Relaxed structures from a DFT study of these cases:
- the reaction C5H7O2* + H2 → Hacac + H* at a full inhibitor layer of acetylacetone (enol) (bound by Hacac + OH* → C5H7O2* + H2O; 3.1 per nm²) on amorphous Ta2O5 with 4.7 OH per nm²
- H2 adsorbed on a full inhibitor layer of acetylacetone (enol) (bound by Hacac + OH* → C5H7O2* + H2O; 3.1 per nm²) on amorphous Ta2O5 with 4.7 OH per nm²

They can include metastable forms and reference structures, such as a clean host or a free molecule. Learned potentials proposed many of the starting structures, and made any amorphous part.

A slab (C20H36O70Ta24), relaxed in r2SCAN+rVV10 with the first 49 atoms held:
150
Lattice="11.1278 0 0 -0.443 11.4116 0 0 0 32.5" pbc="T T F"
H 3.724 9.519 6
H 2.882 7.387 6.176
O 2.842 9.295 6.318
O 2.924 6.495 6.567
H 0.595 9.244 6.573
H 1.854 0.684 7.546
O 0.745 9.534 7.479
H 6.773 5.905 7.679
O 9.882 7.999 7.74
O 7.698 6.181 7.752
O 4.599 10.291 7.785
O 2.536 0.328 8.125
O 4.84 5.154 8.054
Ta 2.679 9.712 8.248
Ta 3.183 6.081 8.387
O 7.596 0.341 8.471
O 9.711 10.951 8.577
H 5.228 4.593 8.747
O 1.61 5.16 8.701
O 10.525 2.332 8.774
O 10.202 5.142 8.752
Ta 9.133 6.652 8.841
O 3.209 7.957 8.753
Ta 5.841 0.005 9.033
O 1.934 2.64 8.963
Ta 10.502 9.309 9.037
O 4.866 1.625 9.154
Ta 9.224 1.087 9.33
Ta 0.371 3.85 9.551
O 7.918 2.576 9.663
O 1.227 9.525 9.707
Ta 3.028 1.444 9.814
O 8.508 8.423 9.819
O 3.427 10.754 9.916
O -0.254 7.551 10.129
O 3.652 5.793 10.381
O 8.093 5.995 10.474
O 5.946 4.169 10.618
O 5.814 10.594 10.649
Ta 7.89 4.029 10.814
O 9.86 3.814 10.904
O 9.649 0.663 11.041
O 5.704 8.032 10.97
O 10.435 9.963 11.014
O 1.763 1.004 11.234
O 3.557 2.826 11.165
O 1.224 3.877 11.188
Ta 7.494 7.897 11.373
O 2.809 8.551 11.393
Ta 4.34 4.615 11.55
Ta 0.814 8.447 11.563
Ta 4.322 9.602 11.64
Ta 0.237 0.009 12.206
O -0.063 2.027 12.54
O 7.744 9.412 12.464
O 7.986 3.512 12.567
O 1.379 6.798 12.564
Ta 1.955 2.704 12.7
O 1.006 9.985 12.7
O 3.726 11.099 12.674
O 10.327 8.046 12.795
O 5.383 5.54 12.87
Ta 10.019 3.577 12.984
O 2.942 4.595 12.975
O 9.931 5.428 12.994
O 7.719 6.848 13.038
O 4.802 8.836 13.353
O 3.622 2.259 13.584
O 1.611 0.869 13.701
O 9.754 11.051 13.693
O 0.761 3.934 13.779
Ta 1.783 5.796 14.068
Ta 9.677 6.966 14.141
Ta 8.234 10.128 14.16
O 6.866 11.401 14.242
Ta 3.425 0.478 14.302
Ta 6.538 5.868 14.322
O 9.312 3.124 14.704
O 2.992 7.076 14.79
O 0.173 6.48 15.011
O 8.74 8.473 14.985
O 3.082 10.037 15.019
O 6.414 4.112 15.06
Ta 4.222 8.541 15.143
O 8.353 5.687 15.223
O 5.039 0.827 15.424
O 5.619 7.005 15.391
O 2.413 4.42 15.671
O 5.912 9.58 15.798
H 0.177 0.223 15.94
O 2.548 1.331 16.01
Ta 8.054 3.746 15.978
Ta 6.676 0.325 16.085
O 8.278 10.867 16.177
H 10.293 1.516 16.513
O 7.518 2.007 16.484
H 1.243 7.941 16.549
H 6.408 9.132 16.529
H 1.292 9.676 16.704
C 10.725 0.557 16.806
C 2.935 4.293 16.818
C 2.964 1.744 17.147
O 3.747 8.552 17.138
C 9.214 10.987 17.123
O 9.608 4.134 17.225
H 4.346 5.829 17.193
H 2.68 6.35 17.268
C 1.37 8.746 17.276
C 3.151 3.078 17.506
C 3.348 5.539 17.533
H 0.271 0.702 17.647
O 7.061 4.613 17.623
H 0.529 5.757 17.613
H 3.398 11.313 17.722
C 2.721 8.705 17.92
O 7.413 8.713 17.906
O 5.857 11.264 17.858
H 0.564 8.714 18.008
C 3.227 0.681 18.169
C 9.814 4.968 18.19
C 9.166 10.29 18.284
H 2.278 0.213 18.449
H 5.593 10.474 18.388
H 3.55 3.211 18.504
C 0.116 5.239 18.484
H 0.665 4.299 18.574
C 7.438 5.316 18.616
H 3.371 5.415 18.614
C 8.209 9.269 18.66
C 8.788 5.571 18.895
H 6.02 6.816 19.032
H 9.916 10.542 19.025
H 3.72 1.056 19.063
C 2.833 8.818 19.288
H 0.256 5.853 19.371
H 5.519 5.178 19.499
C 6.358 5.871 19.478
O 5.136 9.329 19.571
H 9.034 6.218 19.723
H 1.907 8.788 19.85
C 4.039 8.996 20.04
C 8.254 8.904 20.128
H 7.523 8.137 20.353
H 9.26 8.586 20.416
H 6.708 6.076 20.488
H 8.019 9.794 20.716
C 3.935 8.76 21.534
H 3.839 7.688 21.729
H 4.828 9.134 22.032
H 3.047 9.239 21.951

A slab (C20H38O70Ta24), relaxed in r2SCAN+rVV10 with the first 49 atoms held:
152
Lattice="11.1278 0 0 -0.443 11.4116 0 0 0 32.5" pbc="T T F"
H 3.724 9.519 6
H 2.882 7.387 6.176
O 2.842 9.295 6.318
O 2.924 6.495 6.567
H 0.595 9.244 6.573
H 1.854 0.684 7.546
O 0.745 9.534 7.479
H 6.773 5.905 7.679
O 9.882 7.999 7.74
O 7.698 6.181 7.752
O 4.599 10.291 7.785
O 2.536 0.328 8.125
O 4.84 5.154 8.054
Ta 2.679 9.712 8.248
Ta 3.183 6.081 8.387
O 7.596 0.341 8.471
O 9.711 10.951 8.577
H 5.228 4.593 8.747
O 1.61 5.16 8.701
O 10.525 2.332 8.774
O 10.202 5.142 8.752
Ta 9.133 6.652 8.841
O 3.209 7.957 8.753
Ta 5.841 0.005 9.033
O 1.934 2.64 8.963
Ta 10.502 9.309 9.037
O 4.866 1.625 9.154
Ta 9.224 1.087 9.33
Ta 0.371 3.85 9.551
O 7.918 2.576 9.663
O 1.227 9.525 9.707
Ta 3.028 1.444 9.814
O 8.508 8.423 9.819
O 3.427 10.754 9.916
O -0.254 7.551 10.129
O 3.652 5.793 10.381
O 8.093 5.995 10.474
O 5.946 4.169 10.618
O 5.814 10.594 10.649
Ta 7.89 4.029 10.814
O 9.86 3.814 10.904
O 9.649 0.663 11.041
O 5.704 8.032 10.97
O 10.435 9.963 11.014
O 1.763 1.004 11.234
O 3.557 2.826 11.165
O 1.224 3.877 11.188
Ta 7.494 7.897 11.373
O 2.809 8.551 11.393
Ta 4.34 4.615 11.55
Ta 0.815 8.447 11.563
Ta 4.322 9.601 11.641
Ta 0.237 0.01 12.206
O -0.063 2.028 12.54
O 7.746 9.411 12.463
O 7.986 3.513 12.567
O 1.38 6.798 12.566
Ta 1.954 2.705 12.7
O 1.007 9.985 12.699
O 3.724 11.099 12.674
O 10.328 8.047 12.796
O 5.383 5.542 12.87
Ta 10.018 3.578 12.985
O 2.943 4.595 12.976
O 9.932 5.429 12.993
O 7.719 6.848 13.038
O 4.802 8.837 13.355
O 3.62 2.258 13.584
O 1.608 0.869 13.701
O 9.756 11.052 13.693
O 0.762 3.935 13.779
Ta 1.784 5.796 14.071
Ta 9.678 6.966 14.141
Ta 8.237 10.127 14.159
O 6.865 11.399 14.235
Ta 3.421 0.477 14.301
Ta 6.538 5.871 14.321
O 9.314 3.129 14.706
O 2.993 7.076 14.793
O 0.174 6.479 15.011
O 8.74 8.473 14.984
O 3.079 10.037 15.02
O 6.413 4.115 15.062
Ta 4.222 8.542 15.146
O 8.354 5.688 15.222
O 5.037 0.828 15.421
O 5.621 7.009 15.39
O 2.413 4.421 15.673
O 5.908 9.585 15.802
H 0.176 0.232 15.948
O 2.548 1.33 16.011
Ta 8.053 3.751 15.979
Ta 6.675 0.328 16.076
O 8.278 10.868 16.174
H 10.287 1.522 16.519
O 7.517 2.009 16.474
H 6.407 9.138 16.533
H 1.245 7.924 16.57
H 1.289 9.661 16.714
C 10.72 0.563 16.812
C 2.94 4.292 16.818
C 2.968 1.742 17.146
O 3.75 8.553 17.14
C 9.21 10.99 17.123
O 9.608 4.127 17.23
H 4.351 5.83 17.191
H 2.683 6.347 17.272
C 1.373 8.734 17.291
C 3.16 3.076 17.503
C 3.354 5.537 17.534
O 7.064 4.618 17.622
H 0.263 0.708 17.655
H 0.535 5.734 17.651
H 3.39 11.304 17.716
C 2.728 8.702 17.928
O 7.41 8.711 17.899
O 5.868 11.28 17.859
H 0.571 8.705 18.026
C 3.232 0.68 18.167
C 9.816 4.941 18.211
C 9.159 10.292 18.283
H 5.602 10.492 18.391
H 2.282 0.222 18.459
H 3.563 3.208 18.5
C 0.119 5.202 18.512
H 0.665 4.259 18.588
C 7.44 5.296 18.632
H 3.382 5.411 18.615
C 8.207 9.265 18.655
C 8.79 5.533 18.926
H 6.009 6.784 19.049
H 9.907 10.545 19.026
H 3.738 1.052 19.055
H 7.452 1.831 19.326
C 2.847 8.821 19.295
H 0.259 5.801 19.41
H 5.525 5.143 19.518
C 6.357 5.844 19.496
O 5.146 9.356 19.571
H 7.75 2.331 19.792
H 9.036 6.162 19.767
H 1.924 8.785 19.863
C 4.053 9.017 20.043
C 8.26 8.886 20.118
H 7.534 8.113 20.338
H 9.269 8.569 20.398
H 6.707 6.051 20.505
H 8.024 9.77 20.717
C 3.941 8.819 21.543
H 3.615 7.802 21.773
H 4.902 9.015 22.013
H 3.19 9.495 21.959

A slab (C20H38O70Ta24), relaxed in r2SCAN+rVV10 with the first 49 atoms held:
152
Lattice="11.1278 0 0 -0.443 11.4116 0 0 0 32.5" pbc="T T F"
H 3.724 9.519 6
H 2.882 7.387 6.176
O 2.842 9.295 6.318
O 2.924 6.495 6.567
H 0.595 9.244 6.573
H 1.854 0.684 7.546
O 0.745 9.534 7.479
H 6.773 5.905 7.679
O 9.882 7.999 7.74
O 7.698 6.181 7.752
O 4.599 10.291 7.785
O 2.536 0.328 8.125
O 4.84 5.154 8.054
Ta 2.679 9.712 8.248
Ta 3.183 6.081 8.387
O 7.596 0.341 8.471
O 9.711 10.951 8.577
H 5.228 4.593 8.747
O 1.61 5.16 8.701
O 10.525 2.332 8.774
O 10.202 5.142 8.752
Ta 9.133 6.652 8.841
O 3.209 7.957 8.753
Ta 5.841 0.005 9.033
O 1.934 2.64 8.963
Ta 10.502 9.309 9.037
O 4.866 1.625 9.154
Ta 9.224 1.087 9.33
Ta 0.371 3.85 9.551
O 7.918 2.576 9.663
O 1.227 9.525 9.707
Ta 3.028 1.444 9.814
O 8.508 8.423 9.819
O 3.427 10.754 9.916
O -0.254 7.551 10.129
O 3.652 5.793 10.381
O 8.093 5.995 10.474
O 5.946 4.169 10.618
O 5.814 10.594 10.649
Ta 7.89 4.029 10.814
O 9.86 3.814 10.904
O 9.649 0.663 11.041
O 5.704 8.032 10.97
O 10.435 9.963 11.014
O 1.763 1.004 11.234
O 3.557 2.826 11.165
O 1.224 3.877 11.188
Ta 7.494 7.897 11.373
O 2.809 8.551 11.393
Ta 4.34 4.615 11.55
Ta 0.815 8.447 11.563
Ta 4.323 9.601 11.642
Ta 0.238 0.01 12.206
O -0.063 2.028 12.539
O 7.747 9.411 12.463
O 7.986 3.512 12.567
O 1.379 6.798 12.565
Ta 1.955 2.704 12.7
O 1.007 9.985 12.699
O 3.724 11.099 12.675
O 10.328 8.048 12.796
O 5.382 5.541 12.87
Ta 10.019 3.578 12.983
O 2.943 4.594 12.976
O 9.931 5.429 12.993
O 7.719 6.848 13.037
O 4.801 8.836 13.355
O 3.621 2.258 13.585
O 1.609 0.869 13.701
O 9.757 11.053 13.693
O 0.762 3.934 13.779
Ta 1.784 5.796 14.07
Ta 9.678 6.966 14.141
Ta 8.238 10.127 14.159
O 6.864 11.395 14.237
Ta 3.422 0.477 14.302
Ta 6.538 5.871 14.322
O 9.313 3.128 14.704
O 2.992 7.074 14.793
O 0.173 6.479 15.011
O 8.74 8.472 14.984
O 3.078 10.036 15.02
O 6.413 4.116 15.062
Ta 4.22 8.542 15.146
O 8.352 5.689 15.223
O 5.037 0.825 15.424
O 5.62 7.009 15.391
O 2.413 4.418 15.673
O 5.903 9.584 15.807
H 0.179 0.233 15.954
O 2.547 1.329 16.011
Ta 8.055 3.751 15.977
Ta 6.676 0.326 16.078
O 8.278 10.865 16.174
H 10.282 1.517 16.523
O 7.517 2.008 16.471
H 6.403 9.134 16.535
H 1.238 7.921 16.575
H 1.287 9.659 16.709
C 10.719 0.561 16.817
C 2.938 4.29 16.818
C 2.965 1.741 17.147
O 3.745 8.55 17.14
C 9.211 10.983 17.123
O 9.611 4.132 17.224
H 4.354 5.824 17.19
H 2.688 6.347 17.271
C 1.369 8.735 17.292
C 3.155 3.075 17.506
C 3.355 5.535 17.533
O 7.065 4.61 17.625
H 0.54 5.732 17.63
H 0.257 0.708 17.663
H 3.403 11.311 17.718
C 2.723 8.702 17.928
O 7.41 8.702 17.895
O 5.876 11.28 17.863
H 0.567 8.711 18.028
C 3.23 0.678 18.167
C 9.819 4.951 18.201
C 9.162 10.28 18.28
H 2.283 0.207 18.446
H 5.61 10.492 18.393
H 3.553 3.207 18.504
C 0.122 5.215 18.498
H 0.666 4.272 18.59
C 7.443 5.296 18.63
H 3.383 5.41 18.614
C 8.207 9.256 18.651
C 8.793 5.544 18.915
H 9.909 10.532 19.024
H 3.723 1.052 19.062
H 6.009 6.779 19.052
H 7.871 1.848 19.208
C 2.843 8.823 19.295
H 0.261 5.827 19.387
H 5.531 5.137 19.524
C 6.362 5.84 19.498
O 5.146 9.344 19.566
H 8.245 2.3 19.668
H 9.04 6.178 19.753
H 1.921 8.793 19.863
C 4.051 9.016 20.042
C 8.253 8.884 20.117
H 7.526 8.112 20.338
H 9.26 8.569 20.404
H 6.715 6.05 20.506
H 8.013 9.771 20.709
C 3.941 8.823 21.542
H 3.632 7.801 21.774
H 4.898 9.035 22.012
H 3.178 9.486 21.956

A slab (C15H30O68Ta24), relaxed in r2SCAN+rVV10 with the first 49 atoms held:
137
Lattice="11.1278 0 0 -0.443 11.4116 0 0 0 32.5" pbc="T T F"
H 3.724 9.519 6
H 2.882 7.387 6.176
O 2.842 9.295 6.318
O 2.924 6.495 6.567
H 0.595 9.244 6.573
H 1.854 0.684 7.546
O 0.745 9.534 7.479
H 6.773 5.905 7.679
O 9.882 7.999 7.74
O 7.698 6.181 7.752
O 4.599 10.291 7.785
O 2.536 0.328 8.125
O 4.84 5.154 8.054
Ta 2.679 9.712 8.248
Ta 3.183 6.081 8.387
O 7.596 0.341 8.471
O 9.711 10.951 8.577
H 5.228 4.593 8.747
O 1.61 5.16 8.701
O 10.525 2.332 8.774
O 10.202 5.142 8.752
Ta 9.133 6.652 8.841
O 3.209 7.957 8.753
Ta 5.841 0.005 9.033
O 1.934 2.64 8.963
Ta 10.502 9.309 9.037
O 4.866 1.625 9.154
Ta 9.224 1.087 9.33
Ta 0.371 3.85 9.551
O 7.918 2.576 9.663
O 1.227 9.525 9.707
Ta 3.028 1.444 9.814
O 8.508 8.423 9.819
O 3.427 10.754 9.916
O -0.254 7.551 10.129
O 3.652 5.793 10.381
O 8.093 5.995 10.474
O 5.946 4.169 10.618
O 5.814 10.594 10.649
Ta 7.89 4.029 10.814
O 9.86 3.814 10.904
O 9.649 0.663 11.041
O 5.704 8.032 10.97
O 10.435 9.963 11.014
O 1.763 1.004 11.234
O 3.557 2.826 11.165
O 1.224 3.877 11.188
Ta 7.494 7.897 11.373
O 2.809 8.551 11.393
Ta 4.332 4.615 11.553
Ta 0.799 8.438 11.56
Ta 4.368 9.511 11.572
Ta -0.231 11.401 12.232
O 1.31 6.842 12.501
O 7.666 9.406 12.475
O 3.8 11.152 12.529
O -0.04 2.019 12.585
O 7.989 3.489 12.563
Ta 1.952 2.707 12.717
O 10.222 8.045 12.725
O 0.993 9.986 12.728
O 5.369 5.564 12.846
Ta 9.996 3.567 12.999
O 2.926 4.603 12.992
O 9.941 5.4 13.026
O 7.695 6.821 13.013
O 4.829 8.901 13.313
O 3.58 2.259 13.635
O 9.657 11.027 13.653
O 1.633 0.847 13.793
O 0.788 3.909 13.863
Ta 3.489 0.352 14.087
Ta 1.699 5.773 14.056
Ta 9.615 7.012 14.118
O 7.205 0.089 14.209
Ta 8.099 10.171 14.183
Ta 6.514 5.86 14.317
O 2.991 7.151 14.578
O 9.291 3.104 14.711
O 0.117 6.575 14.949
O 6.382 4.095 14.998
O 8.68 8.508 14.965
O 3.053 10.036 14.97
Ta 4.194 8.484 15.092
O 8.314 5.683 15.203
O 4.836 0.834 15.445
O 5.6 7.028 15.367
H 2.178 5.203 15.736
O 5.985 9.617 15.68
H 0.139 0.188 15.786
Ta 8.003 3.727 15.964
Ta 6.524 0.352 16.051
O 8.238 10.964 16.139
H 10.394 1.545 16.443
H 1.275 9.127 16.363
O 7.399 2.015 16.469
H 6.435 9.191 16.454
C 10.772 0.55 16.692
H 1.33 7.433 16.781
O 3.762 8.486 17.061
C 9.211 11.048 17.051
O 9.533 4.092 17.232
C 1.388 8.438 17.204
H 0.375 0.623 17.495
O 7.01 4.653 17.543
H 0.637 5.324 17.603
C 2.724 8.638 17.839
O 5.697 11.239 17.787
H 0.569 8.588 17.905
O 7.389 8.824 17.872
C 9.752 4.981 18.15
C 9.17 10.367 18.222
H 5.472 10.454 18.357
C 0.055 5.152 18.514
C 7.375 5.437 18.48
C 8.194 9.375 18.622
C 8.73 5.684 18.763
H 6.116 7.082 18.818
H 0.43 4.219 18.944
H 9.95 10.594 18.939
H 5.366 5.505 19.146
H 0.208 5.965 19.221
C 6.28 6.085 19.248
C 2.811 8.904 19.186
H 8.976 6.387 19.543
O 5.115 9.394 19.519
H 1.873 8.887 19.725
C 3.989 9.132 19.968
C 8.237 9.025 20.092
H 6.544 6.217 20.297
H 7.492 8.274 20.332
H 9.238 8.691 20.379
H 8.023 9.926 20.672
C 3.841 9.014 21.469
H 4.144 8.005 21.766
H 2.816 9.166 21.807
H 4.51 9.718 21.96
